Relaxed structures from a DFT study of CHC adsorbed on Al-terminated Al3Ti(110)

They can include metastable forms and reference structures, such as a clean host or a free molecule. Learned potentials proposed many of the starting structures, and made any amorphous part.

A slab (Al66C2HTi18), relaxed in rev-vdW-DF2 with the first 48 atoms held:
87
Lattice="10.842 0 0 -2.7105 12.9145 0 0 0 25" pbc="T T F"
Al 1.355 2.152 6
Al 4.066 2.152 6
Al 6.776 2.152 6
Al 9.487 2.152 6
Al -1.355 6.457 6
Al 1.355 6.457 6
Al 4.066 6.457 6
Al 6.776 6.457 6
Al -1.355 10.762 6
Al 1.355 10.762 6
Al 4.066 10.762 6
Al 6.776 10.762 6
Al 0 0 7.355
Ti 2.711 0 7.355
Al 5.421 0 7.355
Ti 8.132 0 7.355
Ti 0 4.305 7.355
Al 2.71 4.305 7.355
Ti 5.421 4.305 7.355
Al 8.132 4.305 7.355
Al 0 8.61 7.355
Ti 2.711 8.61 7.355
Al 5.421 8.61 7.355
Ti 8.131 8.61 7.355
Al 1.355 2.152 8.71
Al 4.066 2.152 8.71
Al 6.776 2.152 8.71
Al 9.487 2.152 8.71
Al -1.355 6.457 8.71
Al 1.355 6.457 8.71
Al 4.066 6.457 8.71
Al 6.776 6.457 8.71
Al -1.355 10.762 8.71
Al 1.355 10.762 8.71
Al 4.066 10.762 8.71
Al 6.776 10.762 8.71
Ti 0 0 10.066
Al 2.711 0 10.066
Ti 5.421 0 10.066
Al 8.132 0 10.066
Al 0 4.305 10.066
Ti 2.71 4.305 10.066
Al 5.421 4.305 10.066
Ti 8.132 4.305 10.066
Ti 0 8.61 10.066
Al 2.711 8.61 10.066
Ti 5.421 8.61 10.066
Al 8.131 8.61 10.066
Al 6.772 2.147 11.411
Al 1.358 2.16 11.411
Al 4.064 2.152 11.411
Al 9.484 2.156 11.412
Al 1.369 6.445 11.422
Al 4.058 6.447 11.436
Al -1.353 6.459 11.397
Al 6.781 6.452 11.403
Al -1.354 10.767 11.397
Al 4.058 10.789 11.385
Al 6.773 10.763 11.405
Al 1.37 10.774 11.469
Ti 8.137 8.612 12.74
Ti 0.006 4.343 12.805
Ti 5.413 4.335 12.809
Ti 2.749 8.62 12.767
Al 5.494 8.6 12.814
Al -0.051 8.652 12.795
Ti 0.001 12.899 12.815
Ti 5.42 12.9 12.801
Al 0.002 0.023 12.992
Al 8.127 4.303 12.981
Al 2.712 4.375 13.01
Al 2.703 12.835 13.059
Al 9.452 6.493 14.048
Al 4.124 10.678 14.022
Al 6.765 2.149 14.061
Al 1.363 2.179 14.064
Al 4.066 2.162 14.055
Al 9.483 2.16 14.07
Al 6.787 6.486 14.064
Al -1.378 10.75 14.055
Al 6.796 10.746 14.059
Al 1.277 6.464 14.188
Al 4.097 6.503 14.189
Al 1.29 10.65 14.223
C 2.627 7.831 14.682
C 2.656 9.268 14.956
H 3.217 9.578 15.865

A slab (Al66C2HTi18), relaxed in rev-vdW-DF2 with the first 48 atoms held:
87
Lattice="10.842 0 0 -2.7105 12.9145 0 0 0 25" pbc="T T F"
Al 1.355 2.152 6
Al 4.066 2.152 6
Al 6.776 2.152 6
Al 9.487 2.152 6
Al -1.355 6.457 6
Al 1.355 6.457 6
Al 4.066 6.457 6
Al 6.776 6.457 6
Al -1.355 10.762 6
Al 1.355 10.762 6
Al 4.066 10.762 6
Al 6.776 10.762 6
Al 0 0 7.355
Ti 2.711 0 7.355
Al 5.421 0 7.355
Ti 8.132 0 7.355
Ti 0 4.305 7.355
Al 2.71 4.305 7.355
Ti 5.421 4.305 7.355
Al 8.132 4.305 7.355
Al 0 8.61 7.355
Ti 2.711 8.61 7.355
Al 5.421 8.61 7.355
Ti 8.131 8.61 7.355
Al 1.355 2.152 8.71
Al 4.066 2.152 8.71
Al 6.776 2.152 8.71
Al 9.487 2.152 8.71
Al -1.355 6.457 8.71
Al 1.355 6.457 8.71
Al 4.066 6.457 8.71
Al 6.776 6.457 8.71
Al -1.355 10.762 8.71
Al 1.355 10.762 8.71
Al 4.066 10.762 8.71
Al 6.776 10.762 8.71
Ti 0 0 10.066
Al 2.711 0 10.066
Ti 5.421 0 10.066
Al 8.132 0 10.066
Al 0 4.305 10.066
Ti 2.71 4.305 10.066
Al 5.421 4.305 10.066
Ti 8.132 4.305 10.066
Ti 0 8.61 10.066
Al 2.711 8.61 10.066
Ti 5.421 8.61 10.066
Al 8.131 8.61 10.066
Al 1.344 2.183 11.388
Al 4.051 2.153 11.44
Al 6.769 2.152 11.395
Al 9.476 2.161 11.411
Al -1.347 6.466 11.41
Al 1.369 6.458 11.409
Al 4.082 6.46 11.407
Al 6.786 6.452 11.413
Al 1.333 10.724 11.442
Al -1.354 10.757 11.385
Al 4.072 10.755 11.404
Al 6.781 10.756 11.41
Ti 2.652 0.003 12.726
Ti 8.137 0.005 12.767
Ti -0.013 4.335 12.781
Ti 5.415 4.258 12.811
Ti 2.742 8.627 12.796
Ti 8.168 8.632 12.798
Al 10.804 0.059 12.924
Al 0.017 8.606 12.915
Al 2.759 12.821 12.905
Al 2.698 4.317 12.982
Al 8.121 4.319 12.965
Al 5.461 8.59 12.957
Al 1.299 2.245 14.046
Al 6.787 2.153 14.045
Al -1.29 10.826 14.011
Al 9.469 2.169 14.069
Al 4.079 6.439 14.064
Al -1.351 6.466 14.068
Al 1.366 6.483 14.068
Al 6.786 6.455 14.073
Al 4.2 10.743 14.06
Al 6.839 10.791 14.058
Al 4.031 2.033 14.207
Al 1.552 10.563 14.289
C 1.296 12.864 14.305
C 0.266 11.989 14.863
H -0.18 12.283 15.825

A slab (Al66C2HTi18), relaxed in rev-vdW-DF2 with the first 48 atoms held:
87
Lattice="10.842 0 0 -2.7105 12.9145 0 0 0 25" pbc="T T F"
Al 1.355 2.152 6
Al 4.066 2.152 6
Al 6.776 2.152 6
Al 9.487 2.152 6
Al -1.355 6.457 6
Al 1.355 6.457 6
Al 4.066 6.457 6
Al 6.776 6.457 6
Al -1.355 10.762 6
Al 1.355 10.762 6
Al 4.066 10.762 6
Al 6.776 10.762 6
Al 0 0 7.355
Ti 2.711 0 7.355
Al 5.421 0 7.355
Ti 8.132 0 7.355
Ti 0 4.305 7.355
Al 2.71 4.305 7.355
Ti 5.421 4.305 7.355
Al 8.132 4.305 7.355
Al 0 8.61 7.355
Ti 2.711 8.61 7.355
Al 5.421 8.61 7.355
Ti 8.131 8.61 7.355
Al 1.355 2.152 8.71
Al 4.066 2.152 8.71
Al 6.776 2.152 8.71
Al 9.487 2.152 8.71
Al -1.355 6.457 8.71
Al 1.355 6.457 8.71
Al 4.066 6.457 8.71
Al 6.776 6.457 8.71
Al -1.355 10.762 8.71
Al 1.355 10.762 8.71
Al 4.066 10.762 8.71
Al 6.776 10.762 8.71
Ti 0 0 10.066
Al 2.711 0 10.066
Ti 5.421 0 10.066
Al 8.132 0 10.066
Al 0 4.305 10.066
Ti 2.71 4.305 10.066
Al 5.421 4.305 10.066
Ti 8.132 4.305 10.066
Ti 0 8.61 10.066
Al 2.711 8.61 10.066
Ti 5.421 8.61 10.066
Al 8.131 8.61 10.066
Al 1.355 2.151 11.405
Al 4.066 2.153 11.407
Al 6.774 2.154 11.407
Al 9.489 2.153 11.407
Al 1.354 6.456 11.402
Al 4.067 6.456 11.401
Al 6.778 6.452 11.441
Al 9.485 6.452 11.44
Al -1.35 10.775 11.392
Al 1.352 10.762 11.412
Al 4.068 10.763 11.412
Al 6.771 10.775 11.391
Ti 2.714 0.009 12.788
Ti 8.128 0.017 12.793
Ti 0.007 4.308 12.773
Ti 5.415 4.308 12.77
Ti 2.71 8.622 12.774
Ti 8.131 8.622 12.811
Al 8.131 4.293 12.882
Al 0.015 8.618 12.926
Al 5.406 8.616 12.926
Al 0.001 0.019 12.98
Al 5.421 0.012 12.982
Al 2.71 4.314 12.963
Al -1.337 10.784 14.033
Al 6.758 10.783 14.032
Al 1.354 2.171 14.058
Al 4.07 2.171 14.059
Al 6.773 2.173 14.064
Al 9.488 2.172 14.065
Al 1.385 6.487 14.052
Al 4.035 6.486 14.053
Al 1.359 10.774 14.068
Al 4.062 10.775 14.067
Al -1.263 6.316 14.187
Al 6.683 6.313 14.189
C 8.131 7.856 14.634
C 8.131 6.859 15.57
H 8.132 6.867 16.665

A slab (Al66C2HTi18), relaxed in rev-vdW-DF2 with the first 48 atoms held:
87
Lattice="10.842 0 0 -2.7105 12.9145 0 0 0 25" pbc="T T F"
Al 1.355 2.152 6
Al 4.066 2.152 6
Al 6.776 2.152 6
Al 9.487 2.152 6
Al -1.355 6.457 6
Al 1.355 6.457 6
Al 4.066 6.457 6
Al 6.776 6.457 6
Al -1.355 10.762 6
Al 1.355 10.762 6
Al 4.066 10.762 6
Al 6.776 10.762 6
Al 0 0 7.355
Ti 2.711 0 7.355
Al 5.421 0 7.355
Ti 8.132 0 7.355
Ti 0 4.305 7.355
Al 2.71 4.305 7.355
Ti 5.421 4.305 7.355
Al 8.132 4.305 7.355
Al 0 8.61 7.355
Ti 2.711 8.61 7.355
Al 5.421 8.61 7.355
Ti 8.131 8.61 7.355
Al 1.355 2.152 8.71
Al 4.066 2.152 8.71
Al 6.776 2.152 8.71
Al 9.487 2.152 8.71
Al -1.355 6.457 8.71
Al 1.355 6.457 8.71
Al 4.066 6.457 8.71
Al 6.776 6.457 8.71
Al -1.355 10.762 8.71
Al 1.355 10.762 8.71
Al 4.066 10.762 8.71
Al 6.776 10.762 8.71
Ti 0 0 10.066
Al 2.711 0 10.066
Ti 5.421 0 10.066
Al 8.132 0 10.066
Al 0 4.305 10.066
Ti 2.71 4.305 10.066
Al 5.421 4.305 10.066
Ti 8.132 4.305 10.066
Ti 0 8.61 10.066
Al 2.711 8.61 10.066
Ti 5.421 8.61 10.066
Al 8.131 8.61 10.066
Al 6.776 2.149 11.408
Al 1.365 2.171 11.408
Al 4.071 2.162 11.413
Al 9.478 2.165 11.408
Al 4.038 6.415 11.386
Al 6.772 6.434 11.423
Al 9.477 6.448 11.393
Al 1.333 6.456 11.406
Al -1.36 10.77 11.411
Al 1.348 10.753 11.408
Al 6.765 10.797 11.426
Al 4.067 10.757 11.454
Ti 8.153 0.029 12.748
Al 5.279 8.502 12.72
Ti 2.635 8.575 12.734
Ti 2.751 0.022 12.775
Ti -0.004 4.304 12.78
Ti 5.417 4.331 12.804
Al 0.049 0.099 12.92
Ti 8.003 8.631 12.873
Al 5.466 0.002 13.026
Al 2.709 4.308 12.962
Al 8.13 4.304 12.988
Al -0.047 8.618 12.981
Al 9.492 6.409 14.045
Al 4.022 6.464 14.049
Al 1.382 2.171 14.075
Al 4.087 2.169 14.065
Al 6.796 2.159 14.068
Al 9.501 2.157 14.069
Al 1.331 6.459 14.054
Al 6.751 6.545 14.147
Al 4.118 10.627 14.133
Al 1.402 10.743 14.059
Al -1.262 10.851 14.065
Al 6.943 10.973 14.19
C 6.614 8.871 14.31
C 5.704 9.642 15.101
H 5.55 9.453 16.173
